Relaxed crystal structures

TiVP (Pnma), relaxed in r2SCAN:
{"group": "Pnma", "cell": {"a": 6.332, "b": 3.34, "c": 7.632}, "sites": [["Ti", "4c", 0.0439, 0.25, 0.1677], ["V", "4c", 0.1329, 0.25, 0.5591], ["P", "4c", 0.2534, 0.25, 0.8601]]}

Ti3V3C (Fd-3m), relaxed in r2SCAN:
{"group": "Fd-3m", "origin": 2, "cell": {"a": 11.544}, "sites": [["Ti", "48f", 0.4395, 0.125, 0.125], ["V", "16c", 0, 0, 0], ["V", "32e", 0.2068, 0.2068, 0.2068], ["C", "16d", 0.5, 0.5, 0.5]]}
